Relaxed surfaces of Si2CoNi5 (P4/mmm)

Miller indices refer to the conventional cell with roughly a = 3.5 Å, c = 6.9 Å. A slab's termination, or an adsorbate's site, needn't be the most stable one. Unless it was free, the lattice is the bulk crystal's, which may come from another functional.

A (112) slab (12 Co, 60 Ni and 24 Si atoms), relaxed in r2SCAN:
96
Lattice="4.8787 0 0 0 17.0678 0 0 0 24.0309" pbc="T T F"
Ni 1.233 0.751 7.03
Ni 3.646 0.751 7.03
Si 0 2.868 7.032
Ni 2.439 2.86 7.027
Ni 1.219 5.015 7.026
Ni 3.66 5.015 7.026
Si 2.439 7.164 7.016
Ni 1.233 9.285 7.03
Ni 3.646 9.285 7.03
Si 0 11.402 7.032
Ni 2.439 11.394 7.027
Ni 1.219 13.549 7.026
Ni 3.66 13.549 7.026
Si 2.439 15.698 7.016
Co 0 7.132 7.053
Co 0 15.666 7.053
Ni 0 1.467 9.014
Si 2.439 1.469 9.003
Ni 1.224 3.609 9.013
Ni 3.655 3.609 9.013
Si 0 5.731 9.013
Co 2.439 5.749 8.996
Ni 1.216 7.876 9.021
Ni 3.663 7.876 9.021
Ni 0 10.001 9.014
Si 2.439 10.003 9.003
Ni 1.224 12.143 9.013
Ni 3.655 12.143 9.013
Si 0 14.265 9.013
Co 2.439 14.283 8.996
Ni 1.216 16.41 9.021
Ni 3.663 16.41 9.021
Si 0 0.084 11.032
Ni 2.439 0.086 11.018
Ni 1.221 2.221 11.012
Ni 3.657 2.221 11.012
Co 0 4.35 11.006
Si 2.439 4.352 11.02
Ni 1.218 6.475 11.006
Ni 3.661 6.475 11.006
Si 0 8.618 11.032
Ni 2.439 8.62 11.018
Ni 1.221 10.755 11.012
Ni 3.657 10.755 11.012
Co 0 12.884 11.006
Si 2.439 12.886 11.02
Ni 1.218 15.009 11.006
Ni 3.661 15.009 11.006
Ni 1.221 0.831 13.025
Ni 3.657 0.831 13.025
Si 0 2.954 13.011
Co 2.439 2.956 13.024
Ni 1.218 5.085 13.019
Ni 3.661 5.085 13.019
Ni 0 7.22 13.013
Si 2.439 7.222 12.999
Ni 1.221 9.365 13.025
Ni 3.657 9.365 13.025
Si 0 11.488 13.011
Co 2.439 11.49 13.024
Ni 1.218 13.619 13.019
Ni 3.661 13.619 13.019
Ni 0 15.753 13.013
Si 2.439 15.756 12.999
Co 0 1.557 15.035
Si 2.439 1.575 15.018
Ni 1.215 3.697 15.018
Ni 3.663 3.697 15.018
Si 0 5.837 15.028
Ni 2.439 5.839 15.017
Ni 1.223 7.964 15.01
Ni 3.655 7.964 15.01
Co 0 10.091 15.035
Si 2.439 10.108 15.018
Ni 1.215 12.231 15.018
Ni 3.663 12.231 15.018
Si 0 14.371 15.028
Ni 2.439 14.373 15.017
Ni 1.223 16.498 15.01
Ni 3.655 16.498 15.01
Si 0 0.142 17.014
Co 2.439 0.174 16.978
Ni 1.221 2.291 17.005
Ni 3.658 2.291 17.005
Ni 0 4.446 17.003
Si 2.439 4.438 16.999
Ni 1.206 6.555 17.001
Ni 3.673 6.555 17.001
Si 0 8.676 17.014
Co 2.439 8.708 16.978
Ni 1.221 10.825 17.005
Ni 3.658 10.825 17.005
Ni 0 12.98 17.003
Si 2.439 12.972 16.999
Ni 1.206 15.089 17.001
Ni 3.673 15.089 17.001

A (111) slab (10 Co, 50 Ni and 20 Si atoms, net moment 0.3 μB), relaxed in r2SCAN with the first 28 atoms held:
80
Lattice="4.8787 0 0 0 14.8292 0 0 0 26.6897" pbc="T T F"
Co 0 5.81 11.617
Si 2.439 5.81 11.617
Si 0 13.224 11.617
Co 2.439 13.224 11.617
Ni 1.22 3.758 12.194
Ni 3.659 3.758 12.194
Ni 1.22 11.173 12.194
Ni 3.659 11.173 12.194
Si 0 1.701 12.769
Ni 2.439 1.701 12.769
Ni 0 9.116 12.769
Si 2.439 9.116 12.769
Ni 1.22 7.058 13.344
Ni 3.659 7.058 13.344
Ni 1.22 14.473 13.344
Ni 3.659 14.473 13.344
Si 0 5.007 13.921
Co 2.439 5.007 13.921
Co 0 12.422 13.921
Si 2.439 12.422 13.921
Ni 1.22 2.956 14.498
Ni 3.659 2.956 14.498
Ni 1.22 10.37 14.498
Ni 3.659 10.37 14.498
Ni 0 0.898 15.073
Si 2.439 0.898 15.073
Si 0 8.313 15.073
Ni 2.439 8.313 15.073
Co 2.439 14.774 7.09
Si 0 14.732 7.165
Ni 1.228 12.747 7.636
Ni 3.651 12.747 7.636
Ni 0 10.693 8.191
Si 2.439 10.683 8.186
Ni 1.22 1.223 8.748
Ni 3.659 1.223 8.748
Ni 1.204 8.674 8.753
Ni 3.675 8.674 8.753
Si 0 6.645 9.305
Si 2.439 14.018 9.349
Co 2.439 6.619 9.353
Co 0 14.002 9.37
Ni 1.212 4.594 9.886
Ni 3.666 4.594 9.886
Ni 1.22 11.957 9.904
Ni 3.659 11.957 9.904
Si 2.439 2.563 10.367
Ni 0 2.513 10.458
Si 0 9.904 10.467
Ni 2.439 9.897 10.479
Ni 1.222 0.459 11.047
Ni 3.657 0.459 11.047
Ni 1.221 7.856 11.047
Ni 3.658 7.856 11.047
Ni 1.217 6.259 15.647
Ni 3.661 6.259 15.647
Ni 1.214 13.651 15.641
Ni 3.665 13.651 15.641
Co 0 4.213 16.228
Si 2.439 4.215 16.212
Co 2.439 11.613 16.231
Si 0 11.555 16.343
Ni 1.219 2.167 16.786
Ni 3.66 2.167 16.786
Ni 1.213 9.533 16.797
Ni 3.666 9.533 16.797
Ni 2.439 0.125 17.295
Si 0 0.096 17.366
Ni 0 7.51 17.354
Si 2.439 7.491 17.362
Ni 1.222 5.445 17.94
Ni 3.656 5.445 17.94
Ni 1.21 12.899 17.935
Ni 3.669 12.899 17.935
Si 0 3.411 18.522
Co 2.439 3.404 18.49
Ni 1.201 1.361 19.054
Ni 3.678 1.361 19.054
Si 2.439 14.222 19.498
Ni 0 14.164 19.611

A (001) slab (2 Co, 10 Ni and 4 Si atoms, net moment 0.6 μB), relaxed in r2SCAN with the first 8 atoms held:
16
Lattice="3.4498 0 0 0 3.4498 0 0 0 26.27" pbc="T T F"
Ni 1.725 0 10.504
Ni 0 1.725 10.504
Si 0 0 12.258
Ni 1.725 1.725 12.258
Ni 1.725 0 14.012
Ni 0 1.725 14.012
Si 0 0 15.759
Co 1.725 1.725 15.759
Ni 1.725 0 7.113
Ni 0 1.725 7.113
Si 0 0 8.759
Co 1.725 1.725 8.758
Ni 1.725 0 17.524
Ni 0 1.725 17.524
Si 0 0 19.15
Ni 1.725 1.725 19.328

A (110) slab (10 Co, 50 Ni and 20 Si atoms), relaxed in r2SCAN:
80
Lattice="4.8787 0 0 0 14.0037 0 0 0 26.2169" pbc="T T F"
Ni 2.439 3.517 7.095
Co 2.439 13.99 7.073
Si 0 3.575 7.201
Si 0 13.947 7.173
Ni 1.205 1.751 8.166
Ni 3.674 1.751 8.166
Ni 1.233 5.277 8.25
Ni 3.646 5.277 8.25
Ni 1.223 12.244 8.243
Ni 3.655 12.244 8.243
Ni 1.239 8.734 8.326
Ni 3.64 8.734 8.326
Si 2.439 0.007 9.449
Si 2.439 3.503 9.435
Si 2.439 6.982 9.381
Ni 0 10.491 9.449
Si 2.439 10.514 9.39
Ni 0 3.517 9.51
Co 0 7.007 9.48
Co 0 13.994 9.493
Ni 1.222 1.747 10.651
Ni 3.657 1.747 10.651
Ni 1.221 5.258 10.675
Ni 3.658 5.258 10.675
Ni 1.222 8.753 10.682
Ni 3.657 8.753 10.682
Ni 1.217 12.245 10.67
Ni 3.662 12.245 10.67
Si 0 0.003 11.926
Si 0 3.497 11.927
Ni 2.439 3.497 11.883
Si 0 7.001 11.909
Co 2.439 7.004 11.861
Si 0 10.5 11.891
Ni 2.439 10.505 11.874
Co 2.439 14.001 11.87
Ni 1.222 1.744 13.104
Ni 3.656 1.744 13.104
Ni 1.221 5.257 13.11
Ni 3.658 5.257 13.11
Ni 1.217 8.746 13.113
Ni 3.662 8.746 13.113
Ni 1.219 12.259 13.106
Ni 3.66 12.259 13.106
Si 2.439 -0.001 14.308
Ni 0 3.503 14.343
Si 2.439 3.498 14.326
Co 0 6.999 14.347
Si 2.439 7.005 14.291
Ni 0 10.499 14.333
Si 2.439 10.499 14.29
Co 0 0.002 14.356
Ni 1.218 1.751 15.535
Ni 3.661 1.751 15.535
Ni 1.223 5.243 15.547
Ni 3.656 5.243 15.547
Ni 1.218 12.259 15.542
Ni 3.661 12.259 15.542
Ni 1.217 8.749 15.566
Ni 3.661 8.749 15.566
Co 2.439 0.005 16.736
Co 2.439 6.992 16.724
Ni 2.439 10.518 16.707
Si 0 3.512 16.827
Ni 2.439 3.489 16.768
Si 0 7.009 16.767
Si 0 10.505 16.781
Si 0 13.983 16.836
Ni 1.201 1.731 17.89
Ni 3.678 1.731 17.89
Ni 1.216 5.242 17.973
Ni 3.663 5.242 17.973
Ni 1.207 12.279 17.967
Ni 3.672 12.279 17.967
Ni 1.234 8.753 18.051
Ni 3.644 8.753 18.051
Si 2.439 6.945 19.043
Si 2.439 10.577 19.016
Co 0 6.988 19.143
Ni 0 10.519 19.122
